Relaxed structures: amorphous SiO2/HfO2 with an oxide layer of 75% Nb and 25% Ce

Each slab has the added oxide between SiO2 below and HfO2 above. Learned potentials melted, quenched and relaxed it. DFT then relaxed only its middle, for up to 12 steps.

A slab (Ce2Hf24Nb6O115Si24), relaxed in r2SCAN:
171
Lattice="10.5 0 0 0 10.5 0 0 0 30" pbc="T T F"
O 9.397 2.346 5.361
O 0.727 4.237 5.394
O 8.346 4.826 5.368
O 1.41 1.772 5.83
Si 9.644 3.925 5.762
O 10.32 10.194 5.851
O 3.377 3.662 6.038
O 6.551 6.678 5.974
Si 10.37 1.303 6.146
Si 1.814 3.294 6.241
O 2.364 9.515 6.355
Si 7.235 5.285 6.484
O 6.019 4.172 6.629
O 4.699 8.564 6.579
Si 0.819 9.331 6.806
O 4.219 6.012 6.899
Si 4.443 4.417 7.022
Si 5.361 7.169 6.966
O 0.429 7.787 7.135
O 9.6 4.135 7.349
O 7.494 0.422 7.537
Si 3.451 9.07 7.484
O 9.992 1.498 7.728
O 1.483 3.366 7.839
O 7.773 5.666 7.994
O 2.749 7.837 8.321
O 0.869 9.965 8.306
O 4.112 3.984 8.546
Si 0.24 4.218 8.468
Si 1.226 7.245 8.483
O 5.928 7.349 8.494
O 4.053 10.207 8.486
O 0.948 5.666 8.579
O 8.481 7.985 8.814
Si 7.216 0.38 9.024
Si 10.428 0.563 8.981
Si 7.369 6.834 8.993
O 9.185 10.246 9.715
O 0.433 7.939 9.766
O 6.344 9.722 9.769
O 6.899 1.722 9.938
Si 9.455 8.581 9.936
O 10.42 3.692 9.974
Si 4.731 9.828 9.978
Si 3.765 4.26 10.083
O 0.75 1.293 10.159
O 2.469 3.399 10.449
O 3.545 5.838 10.458
O 7.414 6.296 10.519
O 4.201 8.476 10.727
Si 1.033 2.773 10.775
O 5.016 3.509 10.812
O 4.579 0.757 10.854
Si 5.656 2.035 10.939
O 8.897 8.272 11.402
Si 3.618 7.118 11.499
Si 8.241 6.843 11.812
O 2.166 7.572 12.121
O 9.463 5.846 12.229
O 1.042 2.659 12.391
O 6.093 2.035 12.5
O 4.505 6.504 12.729
O 5.936 9.479 12.825
O 7.251 7.03 13.045
O 2.77 9.953 12.976
Si 1.774 8.723 13.248
O 0.271 9.332 13.39
Ce 4.564 0.336 13.566
O 8.67 1.643 13.626
O 3.177 4.314 13.614
Si 9.619 5.354 13.77
Si 4.397 5.359 13.937
Nb 7.242 2.688 13.973
O 8.31 4.423 14.027
Nb 1.718 3.134 14.145
O 0.469 4.579 14.143
O 5.798 4.539 14.185
Nb 6.671 8.409 14.263
Hf 9.817 0.158 14.628
O 8.154 9.39 14.552
O 3.255 1.845 14.656
O 2.04 8.029 14.731
O 9.564 6.618 14.781
O 6.18 1.249 14.947
O 0.723 1.646 14.951
O 4.891 9.064 15.149
O 4.113 6.215 15.275
O 6.7 7.148 15.686
O 7.406 3.06 15.84
Hf 7.117 5.23 15.799
Hf 0.381 7.561 15.903
O 0.179 9.56 16.117
O 1.984 3.613 16.295
Hf 3.675 7.844 16.287
O 8.697 0.631 16.408
Ce 2.574 1.427 16.742
Nb 7.076 1.298 16.761
O 1.907 6.64 16.844
O 8.861 5.079 16.968
O 2.555 9.7 17.035
O 5.853 4.697 17.133
O 5.828 0.176 17.753
Hf 1.94 4.867 17.875
O 10.283 7.902 17.864
O 4.383 7.252 18.139
Nb 0.718 9.636 18.118
O 0.668 1.051 18.17
O 3.8 1.957 18.309
O 7.324 2.294 18.271
O 7.387 6.716 18.479
Nb 8.969 5.317 18.774
O 3.585 4.838 18.929
Hf 5.591 5.346 18.916
O 0.37 5.737 18.933
O 2.035 8.643 19.232
O 1.6 3.438 19.297
O 9.431 3.557 19.418
Si 5.872 10.45 19.379
O 7.263 9.626 19.59
O 7.424 4.781 19.848
O 10.323 9.506 19.77
O 4.663 9.534 19.896
Hf 0.294 2.038 19.994
Hf 3.522 2.894 19.998
Hf 3.73 7.844 19.989
O 5.398 3.678 20.127
Hf 0.472 7.54 20.076
Hf 7.327 7.79 20.125
Hf 7.407 2.774 20.162
O 5.863 1.221 20.417
O 5.555 6.808 20.548
O 9.08 6.784 20.52
O 2.122 1.404 20.662
O 8.982 1.423 20.663
O 2.164 6.633 20.688
O 0.329 2.584 22.25
O 3.835 2.58 22.248
O 7.335 2.582 22.248
O 0.327 7.835 22.262
O 3.834 7.832 22.26
O 7.335 7.834 22.261
O 0.336 0.055 22.448
O 3.836 0.053 22.445
O 7.337 0.054 22.448
O 0.337 5.308 22.456
O 3.837 5.306 22.451
O 7.338 5.307 22.453
Hf 2.086 1.169 22.731
Hf 5.588 1.168 22.731
Hf 9.086 1.172 22.734
Hf 2.086 6.421 22.745
Hf 5.588 6.42 22.745
Hf 9.086 6.425 22.748
Hf 0.337 3.833 23.837
Hf 3.837 3.831 23.834
Hf 7.338 3.831 23.836
Hf 0.335 9.088 23.844
Hf 3.836 9.087 23.84
Hf 7.336 9.086 23.843
O 2.085 2.538 24.202
O 5.586 2.538 24.203
O 9.085 2.539 24.208
O 2.083 7.792 24.215
O 5.585 7.791 24.217
O 9.084 7.792 24.223
O 2.09 4.979 24.268
O 5.587 4.978 24.267
O 9.088 4.98 24.269
O 2.087 10.234 24.262
O 5.585 10.234 24.263
O 9.086 10.235 24.265

A slab (Ce2Hf24Nb6O115Si24), relaxed in r2SCAN:
171
Lattice="10.5 0 0 0 10.5 0 0 0 30" pbc="T T F"
O 6.332 1.3 5.343
O 9.19 0.723 5.363
O 3.861 0.31 5.506
O 1.359 10.039 5.589
O 3.289 8.157 5.77
O 3.444 5.372 5.922
Si 7.74 1.018 6.117
Si 10.483 0.13 6.234
Si 4.929 1.329 6.196
Si 2.856 9.693 6.152
O 4.402 2.863 6.277
Si 3.821 6.833 6.549
O 5.456 6.79 6.566
O 7.414 4.981 6.836
O 1.947 3.514 6.922
Si 3.469 4.04 6.872
O 8.003 7.577 6.932
O 7.447 10.14 6.899
O 0.426 1.409 7.105
O 7.867 2.301 7.104
O 9.841 3.925 7.07
O 9.927 9.384 7.108
Si 6.879 6.454 7.26
Si 0.567 2.962 7.496
Si 8.284 3.799 7.531
Si 8.409 9.022 7.537
O 5.157 0.792 7.73
O 3.045 9.826 7.782
O 3.082 6.84 8.027
O 3.98 4.497 8.377
O 5.314 8.679 8.55
Si 4.472 10.071 8.556
O 6.716 6.516 8.88
O 0.556 2.949 9.114
O 8.104 3.951 9.123
O 8.279 9.181 9.129
Si 3.36 5.773 9.19
Si 5.664 7.492 9.636
O 2.021 5.196 9.883
O 5.82 2.924 10.104
O 4.12 10.243 10.113
Si 1.586 3.636 10.204
O 4.417 6.566 10.151
O 3.019 2.841 10.327
Si 7.416 3.181 10.354
O 8.279 1.818 10.549
Si 7.961 8.794 10.673
O 6.461 8.181 10.855
Si 4.486 2.818 11.043
O 9.035 7.661 11.076
O 0.794 3.701 11.606
Si 3.84 0.026 11.684
O 7.578 4.044 11.731
O 8.008 10.055 11.694
O 2.277 0.33 11.93
Si 8.716 1 11.882
O 4.598 1.442 11.874
O 0.743 8.738 12.042
O 10.283 0.719 12.106
O 4.588 4.084 12.09
O 0.3 6.211 12.334
Si 10.081 7.646 12.305
Si 0.959 10.234 12.61
O 4.28 9.381 12.743
Si 0.453 4.699 12.836
O 8.297 1.957 13.131
Si 8.127 3.583 13.198
O 9.577 4.206 13.523
O 9.27 8.076 13.636
O 5.881 2.193 13.944
Nb 5.021 3.952 13.925
O 1.589 4.606 13.97
O 1.092 10.122 14.24
O 7.149 4.297 14.308
O 3.606 3.004 14.504
O 6.527 10.097 14.512
Hf 4.72 8.985 14.656
O 4.543 5.482 14.876
Si 5.869 1.003 14.978
O 9.185 0.211 15.364
O 4.358 0.405 15.4
Ce 8.278 8.531 15.419
O 6.128 7.737 15.531
Nb 1.921 3.564 15.553
O 1.727 1.716 15.761
O 8.837 6.379 15.753
O 3.605 7.954 15.912
O 8.718 2.964 16.142
Nb 0.659 10.44 16.095
Nb 8.089 4.832 16.313
O 6.43 1.569 16.382
O 0.504 4.162 16.552
Hf 4.823 6.524 16.603
Nb 8.316 1.208 16.779
O 6.408 5.229 16.776
O 10.354 8.836 16.797
O 3.234 3.603 16.923
Hf 3.494 1.312 17.151
O 2.257 10.115 17.15
O 7.587 9.813 17.266
O 10.292 1.088 17.399
O 8.678 4.822 18.178
O 4.317 5.438 18.381
O 4.449 10.48 18.366
Ce 10.261 3.383 18.507
O 8.28 1.969 18.567
O 2.063 2.058 18.595
O 4.683 2.463 18.588
O 8.455 7.42 18.638
O 5.152 7.828 18.557
O 1.583 7.428 18.71
O 1.629 4.598 18.873
Hf 10.268 8.509 18.861
Hf 6.969 8.833 18.971
Nb 3.373 3.85 19.053
Hf 3.086 9.003 19.052
O 1.168 9.844 19.503
O 8.906 9.793 19.635
O 6.526 10.361 20.148
Hf 4.979 1.164 20.175
O 6.642 5.159 20.165
Hf 8.403 6.017 20.159
Hf 5.056 6.343 20.184
Hf 1.653 1.071 20.315
Hf 8.265 1.055 20.328
O 10.155 4.952 20.303
Hf 1.465 6.124 20.268
O 10.257 1.991 20.545
O 3.379 5.066 20.604
O 3.287 7.657 20.64
O 3.346 10.381 20.558
O 3.269 2.479 20.726
O 10.288 7.481 20.666
O 6.777 7.646 20.696
O 6.674 2.271 20.78
O 1.501 1.188 22.364
O 4.998 1.189 22.366
O 8.5 1.188 22.365
O 1.502 6.439 22.369
O 4.999 6.438 22.369
O 8.497 6.44 22.369
O 1.499 3.71 22.557
O 5 3.711 22.562
O 8.5 3.711 22.56
O 1.499 8.96 22.56
O 5.002 8.963 22.558
O 8.498 8.96 22.563
Hf 3.249 2.593 22.85
Hf 6.749 2.594 22.85
Hf 10.249 2.592 22.849
Hf 3.25 7.843 22.853
Hf 6.748 7.842 22.855
Hf 10.249 7.842 22.854
Hf 1.5 5.176 23.948
Hf 8.499 5.177 23.948
Hf 1.5 10.427 23.946
Hf 5.001 10.427 23.947
Hf 8.5 10.426 23.948
Hf 4.999 5.177 23.951
O 3.248 1.217 24.322
O 6.75 1.211 24.317
O 10.249 1.212 24.318
O 3.249 6.467 24.325
O 6.746 6.462 24.325
O 10.25 6.463 24.323
O 3.247 4.025 24.376
O 6.75 4.021 24.379
O 10.25 4.023 24.377
O 3.251 9.277 24.375
O 6.749 9.271 24.384
O 10.25 9.273 24.38

A slab (Ce2Hf24Nb6O115Si24), relaxed in r2SCAN:
171
Lattice="10.5 0 0 0 10.5 0 0 0 30" pbc="T T F"
O 3.067 4.83 5.362
O 4.667 7.1 5.43
O 5.625 4.54 5.482
O 2.52 8.545 5.557
O 5.421 1.825 5.743
O 1.335 2.779 5.771
O 0.708 10.421 5.814
Si 4.436 5.567 5.876
O 0.04 7.7 5.892
O 4.965 9.688 5.875
O 9.241 5.176 6.002
O 7.597 3.036 6.241
Si 4.02 8.399 6.166
O 3.071 0.876 6.263
Si 5.995 3.208 6.347
Si 1.106 8.886 6.274
Si 1.522 1.25 6.377
Si 2.011 4.146 6.404
Si 4.64 0.647 6.508
Si 10.241 6.297 6.67
O 1.077 5.396 6.858
Si 8.636 4.002 6.972
O 4.352 5.691 7.497
O 9.753 3.099 7.713
O 2.792 3.655 7.757
O 3.855 8.33 7.796
O 1.115 1.322 7.922
O 5.402 3.393 7.871
O 1.316 8.785 7.901
O 5.012 0.699 8.092
O 7.817 4.798 8.128
O 9.558 6.74 8.089
Si 4.153 4.334 8.356
Si 10.461 2.067 8.73
Si 2.661 8.774 8.818
Si 8.626 5.834 9.058
O 3.027 10.226 9.444
Si 4.438 0.527 9.568
O 9.533 1.023 9.579
O 7.196 6.527 9.643
O 0.793 2.967 9.83
O 4.696 4.86 9.809
O 2.387 7.788 10.067
O 4.228 1.979 10.265
O 9.34 5.063 10.257
Si 5.786 6.024 10.339
O 4.822 7.288 10.616
O 5.425 10.204 10.573
Si 9.75 0.518 11.123
O 10.091 9.431 11.223
Si 3.405 7.598 11.323
Si 1.05 2.867 11.431
O 0.43 1.401 11.79
O 6.22 5.569 11.813
Si 4.072 2.283 11.871
Si 9.628 5.191 11.859
O 8.415 0.852 12.037
O 2.562 2.839 12.006
O 9.934 6.783 11.988
O 0.357 4.161 12.121
Si 4.961 9.957 12.12
O 3.695 8.962 12.154
O 2.705 6.606 12.399
Si 10.083 8.324 12.431
O 5.114 3.325 12.494
O 4.395 0.882 12.667
O 8.439 4.738 12.847
O 6.203 9.361 12.973
Nb 6.534 4.391 13.241
O 0.958 8.395 13.274
O 8.789 8.761 13.304
Si 1.977 7.211 13.759
Nb 8.288 1.23 13.897
Si 7.348 8.894 14.013
O 7.213 2.663 14.097
O 9.93 1.675 14.337
O 1.031 6.058 14.475
O 5.844 5.267 14.629
O 3.102 7.624 14.821
O 7.068 7.575 14.859
O 7.588 10.218 15.006
O 1.217 10.445 15.463
O 0.492 3.579 15.9
Nb 0.576 1.601 16.137
O 8.878 5.465 16.122
O 5.053 9.566 16.142
Nb 0.43 5.444 16.167
Ce 4.094 6.004 16.248
Nb 7.561 6.721 16.539
Ce 3.043 9.712 16.531
O 9.532 1.361 17.041
O 5.487 4.172 16.989
O 2.22 5.303 16.97
O 6.04 1.364 17.081
O 2.211 1.579 17.085
O 8.208 8.28 17.179
Hf 6.74 9.997 17.183
O 5.801 6.848 17.268
O 0.156 6.981 17.274
O 3.165 7.664 17.434
Nb 5.854 2.856 18.143
O 7.786 3.173 18.596
O 3.507 10.397 18.658
O 7.823 0.302 18.759
O 7.715 6.063 18.814
O 5.999 9.061 18.782
O 0.522 0.253 18.947
O 4.013 2.697 18.878
O 4.118 5.508 18.916
Hf 2.275 6.564 18.945
O 0.584 2.729 18.967
O 0.528 5.336 18.979
Hf 9.295 1.703 19.139
Hf 2.286 1.543 19.178
Hf 9.625 6.882 19.154
Hf 5.534 7.045 19.458
O 0.949 7.876 19.734
O 3.698 7.804 19.957
O 5.935 3.329 20.19
O 9.051 8.521 20.15
Hf 7.663 4.442 20.339
Hf 4.244 9.667 20.433
Hf 0.606 4.088 20.524
Hf 4.039 4.146 20.468
Hf 0.365 9.611 20.494
Hf 7.37 9.705 20.453
O 2.361 2.969 20.747
O 9.238 3.161 20.669
O 2.331 0.162 20.896
O 5.783 0.456 20.915
O 9.266 0.465 20.916
O 2.333 5.538 20.85
O 5.879 5.666 20.915
O 9.363 5.735 20.883
O 5.969 8.311 20.999
O 0.58 4.502 22.577
O 4.077 4.5 22.578
O 7.577 4.501 22.576
O 0.579 9.752 22.575
O 4.077 9.75 22.576
O 7.579 9.751 22.573
O 0.58 1.779 22.77
O 4.08 1.778 22.77
O 7.579 1.778 22.769
O 0.58 7.028 22.77
O 4.079 7.027 22.773
O 7.58 7.027 22.769
Hf 2.329 0.665 23.06
Hf 5.829 0.665 23.059
Hf 9.329 0.665 23.058
Hf 2.328 5.914 23.062
Hf 5.829 5.914 23.061
Hf 9.33 5.915 23.061
Hf 0.58 3.25 24.159
Hf 4.08 3.25 24.161
Hf 7.579 3.25 24.16
Hf 0.579 8.502 24.16
Hf 4.08 8.5 24.16
Hf 7.58 8.5 24.157
O 2.326 4.545 24.536
O 5.829 4.546 24.536
O 9.329 4.543 24.533
O 2.327 9.795 24.534
O 5.83 9.796 24.533
O 9.328 9.794 24.531
O 2.33 2.103 24.584
O 5.829 2.104 24.584
O 9.329 2.103 24.583
O 2.329 7.354 24.586
O 5.831 7.355 24.583
O 9.329 7.353 24.585

A slab (Ce2Hf24Nb6O115Si24), relaxed in r2SCAN:
171
Lattice="10.5 0 0 0 10.5 0 0 0 30" pbc="T T F"
O 4.816 9.271 5.394
O 5.303 1.534 5.52
O 2.946 6.941 5.617
O 7.318 10.379 5.605
O 1.127 8.597 5.708
O 5.71 4.229 5.821
Si 5.718 0.02 5.967
O 1.994 0.681 6.037
O 5.503 6.865 6.101
Si 4.252 7.87 6.109
O 0.053 6.23 6.184
O 7.854 5.862 6.319
Si 1.434 7.113 6.303
O 9.991 10.393 6.311
Si 5.011 2.874 6.402
O 3.381 3.003 6.368
O 0.699 2.908 6.477
Si 1.025 9.971 6.536
Si 8.499 0.38 6.617
O 8.59 2.023 6.594
Si 6.28 5.552 6.608
Si 2.096 2.129 6.793
Si 9.253 5.872 7.152
Si 9.8 2.844 7.324
O 5.594 0.103 7.59
O 3.852 8.416 7.576
O 9.397 4.352 7.69
O 5.571 2.79 7.946
O 1.685 7.072 7.922
O 1.512 9.627 8.066
O 8.112 10.235 8.06
O 6.005 5.307 8.209
O 2.183 1.842 8.398
O 9.069 6.907 8.415
Si 2.499 8.381 8.458
O 10.091 1.973 8.661
Si 6.66 10.375 8.772
Si 5.738 3.947 9.085
Si 0.996 2.063 9.523
O 4.164 4.195 9.562
O 6.722 1.241 9.657
O 6.434 9.145 9.81
Si 9.352 6.683 10.022
O 2.882 8.419 9.992
O 1.53 3.505 10.12
O 6.546 3.945 10.469
O 8.721 5.261 10.522
O 8.768 8.09 10.483
Si 3.095 3.617 10.597
O 0.735 1.09 10.801
O 0.299 6.7 10.789
O 3.596 2.101 10.956
Si 7.546 8.954 11
Si 7.318 1.307 11.165
O 8.39 2.534 11.341
Si 7.929 4.105 11.329
O 8.119 10.421 11.38
Si 3.046 8.42 11.588
O 3.136 4.43 11.985
O 4.092 9.596 12.004
O 6.028 1.331 12.139
O 3.663 7.006 12.074
O 1.537 8.529 12.223
Si 0.529 7.235 12.329
O 7.056 8.158 12.291
Nb 4.092 0.979 12.369
Si 0.751 1.081 12.435
O 2.256 0.734 12.884
O 7.895 4.516 12.915
Si 2.994 5.758 12.863
O 0.481 2.572 13.061
O 1.422 6.107 13.12
O 9.613 7.505 13.104
O 10.191 0.154 13.243
O 6.313 6.635 13.911
Nb 7.919 7.861 14.002
O 4.431 1.456 14.137
O 3.86 5.53 14.232
O 7.338 9.742 14.18
Si 0.781 3.084 14.558
O 2.308 3.509 14.771
O 10.14 4.21 14.814
Nb 8.245 4.466 14.817
O 4.168 8.409 14.825
Ce 9.154 0.397 15.082
O 8.192 2.329 15.116
Nb 5.094 6.901 15.245
O 6.325 3.934 15.309
O 8.312 6.227 15.315
Ce 5.384 10.257 15.328
O 9.098 8.689 15.532
Hf 4.1 3.787 15.571
O 0.564 1.946 15.762
O 6.491 8.044 16.085
O 5.053 2.129 16.419
O 7.229 0.548 16.474
O 4.701 5.541 16.596
Nb 6.874 2.474 16.717
O 8.276 3.99 16.964
O 4.502 9.918 17.176
Hf 8.17 8.328 17.297
O 3.071 3.785 17.372
Hf 1.405 2.513 17.629
O 9.448 9.812 17.927
O 8.982 6.795 18.207
O 6.216 3.668 18.346
O 2.604 1.197 18.354
O 10.146 1.879 18.491
Hf 4.365 5.074 18.619
O 6.254 6.157 18.638
O 3.042 6.532 18.57
O 6.492 1.235 18.708
Hf 7.967 4.921 18.707
O 6.76 8.852 18.796
Hf 5.247 10.142 18.894
O 9.87 4.774 19.466
O 1.472 3.268 19.632
Nb 9.94 10.096 19.716
O 0.927 8.529 19.755
O 4.286 3.424 19.984
Hf 6.13 2.521 20.111
Hf 9.99 6.862 20.084
O 4.501 8.664 20.102
Hf 2.827 1.948 20.189
Hf 9.951 2.807 20.202
O 7.95 3.399 20.202
Hf 6.248 7.379 20.19
Hf 2.701 7.541 20.158
O 8.919 8.687 20.292
O 8.719 0.815 20.557
O 4.69 0.894 20.569
O 4.652 6.109 20.632
O 8.018 6.211 20.647
O 1.046 0.78 20.659
O 1.281 6.152 20.736
O 2.936 2.057 22.283
O 6.431 2.053 22.284
O 9.936 2.052 22.289
O 2.938 7.306 22.29
O 6.433 7.303 22.293
O 9.933 7.302 22.293
O 2.93 4.78 22.485
O 6.432 4.779 22.484
O 9.936 4.775 22.484
O 2.932 10.031 22.488
O 6.434 10.025 22.483
O 9.933 10.027 22.48
Hf 1.182 0.643 22.77
Hf 4.684 0.64 22.771
Hf 8.182 0.641 22.77
Hf 1.183 5.891 22.777
Hf 4.682 5.893 22.778
Hf 8.185 5.892 22.775
Hf 2.932 3.304 23.87
Hf 6.431 3.305 23.868
Hf 9.933 3.306 23.871
Hf 2.933 8.556 23.875
Hf 6.434 8.554 23.875
Hf 9.933 8.559 23.872
O 1.19 2.01 24.243
O 4.684 2.01 24.242
O 8.176 2.013 24.24
O 1.189 7.263 24.247
O 8.185 7.262 24.248
O 1.181 4.45 24.303
O 4.679 4.45 24.299
O 8.184 4.452 24.295
O 4.683 7.26 24.252
O 1.179 9.703 24.297
O 4.684 9.7 24.296
O 8.184 9.704 24.296

A slab (Ce2Hf24Nb6O115Si24), relaxed in r2SCAN:
171
Lattice="10.5 0 0 0 10.5 0 0 0 30" pbc="T T F"
O 3.835 1.949 5.436
O 5.42 7.312 5.435
O 4.566 9.791 5.518
O 7.179 9.641 5.596
O 4.214 4.76 5.683
O 2.009 0.063 5.87
O 0.617 8.298 5.927
O 9.753 10.49 5.928
O 2.869 7.014 5.974
Si 5.799 8.831 6.001
Si 3.579 0.453 6.079
O 0.619 5.64 6.062
Si 4.319 6.324 6.178
O 7.817 1.751 6.285
Si 3.627 3.347 6.282
Si 8.202 0.136 6.408
Si 0.658 9.84 6.424
O 2.006 3.444 6.46
Si 1.352 7.005 6.522
O 9.778 3.491 6.57
Si 0.667 4.243 6.892
Si 8.435 2.931 7.27
O 5.976 8.555 7.594
O 3.978 0.544 7.657
O 4.425 3.103 7.678
O 7.401 4.099 7.793
O 4.625 6.351 7.781
O 0.725 9.852 8.033
O 8.092 10.269 8.003
O 1.272 7.04 8.156
Si 4.677 1.736 8.516
O 0.771 4.534 8.491
O 8.822 2.155 8.637
Si 5.634 7.336 8.607
O 6.238 1.427 8.84
Si 7.788 0.97 9.051
O 6.863 6.361 9.057
Si 1.336 5.852 9.241
Si 7.406 4.868 9.258
Si 1.148 9.867 9.604
O 2.811 5.612 9.844
O 3.925 1.721 9.92
O 8.832 5.178 9.94
O 4.954 7.953 9.91
O 2.621 9.246 9.888
O 1.072 0.866 10.271
O 6.666 3.936 10.349
O 0.038 8.964 10.364
O 7.868 0.335 10.524
O 0.532 6.156 10.598
O 1.971 3.338 10.704
Si 3.884 8.758 10.806
Si 2.852 4.626 11.139
Si 9.593 5.794 11.218
Si 4.327 1.15 11.385
Si 1.604 1.926 11.38
O 4.398 4.346 11.364
O 4.672 10.086 11.352
Si 5.8 3.658 11.688
O 9.176 7.26 11.84
O 5.582 2.051 11.859
Si 10.098 8.636 11.881
Si 8.17 0.565 12.088
O 3.445 7.85 12.054
O 2.913 1.354 12.187
O 8.526 2.148 12.17
O 9.634 4.621 12.352
O 0.531 2.268 12.543
O 2.236 5.159 12.54
O 9.34 9.978 12.482
Si 9.659 3.077 12.853
O 0.844 8.553 12.918
O 6.376 4.322 13.05
O 7.031 0.258 13.194
Ce 2.449 6.895 13.655
O 4.115 3.186 13.873
O 9.391 3.005 14.453
O 4.472 6.107 14.53
Nb 5.307 4.553 14.671
O 10.258 7.218 14.779
O 4.698 0.824 14.889
O 2.202 0.384 14.953
Ce 0.28 9.508 15.045
Nb 6.885 10.313 15.049
Nb 3.236 2.181 15.186
O 2.749 8.463 15.172
O 8.443 9.389 15.215
O 1.476 2.955 15.46
O 5.526 9.07 15.551
O 1.685 5.649 15.899
Nb 3.78 9.874 15.869
O 6.639 4.64 15.973
O 10.261 0.935 16.127
Nb 10.206 2.752 16.151
O 7.211 1.111 16.296
O 3.887 3.814 16.264
Nb 0.029 6.453 16.388
O 9.491 4.753 16.486
O 3.365 1.232 16.947
O 0.724 8.295 16.866
Hf 2.524 4.67 17.573
Hf 7.74 4.678 17.694
O 3.729 9.288 17.71
O 8.967 2.715 17.788
O 9.042 6.802 17.824
O 0.953 3.061 17.981
O 8.883 9.89 18.167
O 6.526 3.025 18.338
O 1.065 6.209 18.278
O 3.597 6.204 18.274
O 6.571 6.397 18.309
O 6.367 9.852 18.258
Hf 7.569 1.122 18.368
Hf 2.201 8.072 18.506
Hf 2.26 1.458 18.63
Hf 7.679 8.222 18.569
O 1.391 10.08 18.577
O 3.336 3.365 18.936
O 8.825 4.718 19.527
O 3.807 1.001 19.744
Hf 5.083 2.835 19.738
Hf 10.067 3.041 19.677
Hf 10.11 6.338 19.747
Hf 5.053 6.497 19.665
Hf 4.913 9.819 19.656
Hf 10.171 9.991 19.707
O 8.97 1.245 19.892
O 3.703 8.171 19.939
O 6.262 1.124 20.135
O 0.946 8.1 20.126
O 8.956 8.155 20.058
O 0.933 1.4 20.206
O 5.739 4.694 20.247
O 6.246 8.161 20.169
O 0.782 4.647 20.276
O 4.977 9.928 21.845
O 10.227 9.933 21.847
O 4.976 2.94 21.852
O 10.23 2.924 21.853
O 4.979 6.43 21.852
O 10.234 6.427 21.854
O 7.504 2.934 22.046
O 2.257 6.431 22.047
O 7.509 6.428 22.041
O 2.254 9.933 22.04
O 2.254 2.934 22.051
O 7.501 9.929 22.051
Hf 1.139 1.182 22.334
Hf 6.391 1.182 22.333
Hf 1.141 4.682 22.339
Hf 6.388 4.682 22.337
Hf 1.141 8.182 22.331
Hf 6.39 8.177 22.333
Hf 3.725 2.933 23.438
Hf 8.975 2.929 23.435
Hf 3.726 6.432 23.437
Hf 8.974 6.428 23.434
Hf 3.725 9.931 23.428
Hf 8.977 9.929 23.433
O 5.017 1.183 23.8
O 10.268 1.177 23.807
O 5.019 4.685 23.811
O 10.268 4.677 23.809
O 5.019 8.182 23.804
O 10.268 8.184 23.801
O 2.578 1.18 23.859
O 7.828 1.183 23.86
O 2.577 4.685 23.868
O 7.827 4.682 23.863
O 2.578 8.186 23.858
O 7.828 8.175 23.86
